Relaxed structures: Im-3m Mo(100) on R-3m CuFeO2(01-12)

4 cells of Mo(100) on 1 of CuFeO2(01-12), with [001] along [2-1-10]; the film is strained by −4.7% and −4.7% in the plane and +2.6% along its normal. The learned potential PET-MAD placed the film on the substrate, for up to three pairs of terminations. DFT then relaxed up to 6 Å on each side of the interface, with the rest of the substrate held and the rest of the film rigid, and the same atoms of each slab alone.

The interface (18 Cu, 18 Fe, 32 Mo and 36 O atoms), relaxed in r2SCAN+rVV10:
104
Lattice="3.0016 0 0 0 11.9999 0 0 0 48" pbc="T T F"
O 1.499 4.728 7.233
O 1.498 10.728 7.232
Cu 1.502 2.951 7.794
Fe 3 5.736 7.801
Cu 1.501 8.951 7.794
Fe 3 11.736 7.801
O 1.503 1.114 8.164
O 1.502 7.114 8.163
O 0 5.502 9.711
O 0 11.503 9.712
Fe 1.5 0.735 10.135
Fe 1.5 6.735 10.135
Cu 0.003 3.718 10.205
Cu 0.003 9.719 10.205
O 0.001 1.932 10.67
O 0.001 7.932 10.67
O 1.501 0.239 12.06
O 1.501 6.239 12.06
Fe 0 1.495 12.586
Cu 1.501 4.495 12.586
Fe 0 7.495 12.586
Cu 1.501 10.495 12.586
O 1.501 2.751 13.113
O 1.501 8.751 13.113
O 0 0.99 14.549
O 0 6.99 14.549
Fe 1.501 2.246 15.075
Cu 0 5.246 15.075
Fe 1.501 8.246 15.075
Cu 0 11.246 15.075
O 0 3.502 15.601
O 0 9.502 15.601
O 1.501 1.741 17.038
O 1.501 7.741 17.038
Fe 0 2.997 17.564
Cu 1.501 5.997 17.564
Fe 0 8.997 17.564
Cu 1.501 11.996 17.564
O 1.501 4.252 18.09
O 1.501 10.252 18.09
O 0 2.492 19.526
O 0 8.492 19.526
Cu 0 0.748 20.052
Fe 1.501 3.748 20.052
Cu 0 6.747 20.052
Fe 1.501 9.747 20.052
O 0 5.003 20.579
O 0 11.003 20.579
O 1.501 3.243 22.015
O 1.501 9.243 22.015
Cu 1.501 1.498 22.541
Fe 0 4.498 22.541
Cu 1.501 7.498 22.541
Fe 0 10.498 22.541
O 1.501 5.762 23.047
O 1.501 11.762 23.047
O 0 4.024 24.551
O 0 10.024 24.551
Cu 0 2.258 24.978
Fe 1.501 5.338 24.996
Cu 0 8.258 24.978
Fe 1.501 11.338 24.996
O 0 0.504 25.501
O 0 6.504 25.501
Cu 1.501 3.125 27.012
Cu 1.501 9.124 27.012
O 1.501 4.898 27.288
O 1.501 10.898 27.289
Fe 0 0.183 27.63
O 1.501 1.442 27.572
Fe 0 6.183 27.63
O 1.501 7.442 27.572
Mo 1.5 4.672 29.399
Mo 1.5 10.672 29.399
Mo 1.5 1.59 29.539
Mo 1.5 7.59 29.539
Mo 3 0.119 31.037
Mo 3 6.119 31.037
Mo 3 3.137 31.058
Mo 3 9.137 31.058
Mo 1.499 1.629 32.724
Mo 1.499 4.622 32.699
Mo 1.499 7.628 32.724
Mo 1.499 10.621 32.699
Mo 2.999 0.124 34.302
Mo 2.999 3.126 34.308
Mo 2.999 6.124 34.302
Mo 2.999 9.126 34.308
Mo 1.498 1.626 35.971
Mo 1.498 4.626 35.971
Mo 1.498 7.626 35.971
Mo 1.498 10.626 35.971
Mo 2.999 0.126 37.573
Mo 2.999 3.126 37.573
Mo 2.999 6.126 37.573
Mo 2.999 9.126 37.573
Mo 1.501 1.625 39.258
Mo 1.501 4.625 39.258
Mo 1.501 7.625 39.258
Mo 1.501 10.625 39.258
Mo 0.007 0.124 40.74
Mo 0.007 3.124 40.74
Mo 0.007 6.124 40.74
Mo 0.007 9.123 40.74

The slab of R-3m CuFeO2(01-12) alone (18 Cu, 18 Fe and 36 O atoms), relaxed in r2SCAN+rVV10:
72
Lattice="3.0016 0 0 0 11.9999 0 0 0 34.56" pbc="T T F"
O 1.499 4.728 6.955
O 1.498 10.728 6.954
Cu 1.502 2.951 7.515
Fe 3 5.736 7.523
Cu 1.501 8.951 7.515
Fe 3 11.736 7.523
O 1.503 1.114 7.885
O 1.502 7.114 7.885
O 0 5.502 9.433
O 0 11.503 9.434
Fe 1.5 0.735 9.857
Cu 0.003 3.718 9.927
Fe 1.5 6.735 9.857
Cu 0.003 9.719 9.926
O 0.001 1.932 10.391
O 0.001 7.932 10.391
O 1.501 0.239 11.782
O 1.501 6.239 11.782
Fe 0 1.495 12.308
Cu 1.501 4.495 12.308
Fe 0 7.495 12.308
Cu 1.501 10.495 12.308
O 1.501 2.751 12.834
O 1.501 8.751 12.834
O 0 0.99 14.271
O 0 6.99 14.271
Fe 1.501 2.246 14.797
Cu 0 5.246 14.797
Fe 1.501 8.246 14.797
Cu 0 11.246 14.797
O 0 3.502 15.323
O 0 9.502 15.323
O 1.501 1.741 16.759
O 1.501 7.741 16.759
Fe 0 2.997 17.285
Cu 1.501 5.997 17.285
Fe 0 8.997 17.285
Cu 1.501 11.996 17.285
O 1.501 4.252 17.812
O 1.501 10.252 17.812
O 0 2.492 19.248
O 0 8.492 19.248
Cu 0 0.748 19.774
Fe 1.501 3.748 19.774
Cu 0 6.747 19.774
Fe 1.501 9.747 19.774
O 0 5.003 20.3
O 0 11.003 20.3
O 1.501 3.243 21.737
O 1.501 9.243 21.737
Cu 1.501 1.498 22.263
Fe 0 4.498 22.263
Cu 1.501 7.498 22.263
Fe 0 10.498 22.263
O 1.501 5.75 22.78
O 1.501 11.75 22.78
O 3.001 3.989 24.22
O 3.001 9.989 24.22
Cu 3.001 2.24 24.673
Cu 3.001 8.24 24.673
Fe 1.5 5.201 24.761
Fe 1.5 11.201 24.761
O 3.001 0.503 25.173
O 3.001 6.503 25.172
O 1.499 4.831 26.765
O 1.499 10.831 26.765
Fe 3 0.236 27.114
Cu 1.499 3.03 27.089
Fe 3 6.236 27.114
Cu 1.499 9.03 27.088
O 1.499 1.304 27.653
O 1.499 7.304 27.652

The strained slab of Im-3m Mo(100) alone (32 Mo atoms), relaxed in r2SCAN+rVV10:
32
Lattice="3.0016 0 0 0 11.9999 0 0 0 25.6" pbc="T T F"
Mo 1.243 1.748 7.167
Mo 1.744 4.76 7.17
Mo 1.266 7.766 7.175
Mo 1.74 10.746 7.17
Mo 2.99 0.257 8.702
Mo 2.996 3.254 8.7
Mo 0.006 6.254 8.701
Mo 3.001 9.256 8.712
Mo 1.482 1.755 10.376
Mo 1.509 4.755 10.373
Mo 1.493 7.754 10.374
Mo 1.503 10.755 10.374
Mo 2.994 0.255 11.967
Mo 2.997 3.255 11.966
Mo 3.001 6.255 11.965
Mo 2.998 9.255 11.966
Mo 1.496 1.755 13.637
Mo 1.496 4.755 13.637
Mo 1.496 7.755 13.637
Mo 1.496 10.755 13.637
Mo 2.997 0.255 15.239
Mo 2.997 3.255 15.239
Mo 2.997 6.255 15.239
Mo 2.997 9.255 15.239
Mo 1.499 1.755 16.924
Mo 1.499 4.754 16.924
Mo 1.499 7.754 16.924
Mo 1.499 10.754 16.924
Mo 0.005 0.253 18.406
Mo 0.005 3.253 18.406
Mo 0.005 6.253 18.406
Mo 0.005 9.253 18.406
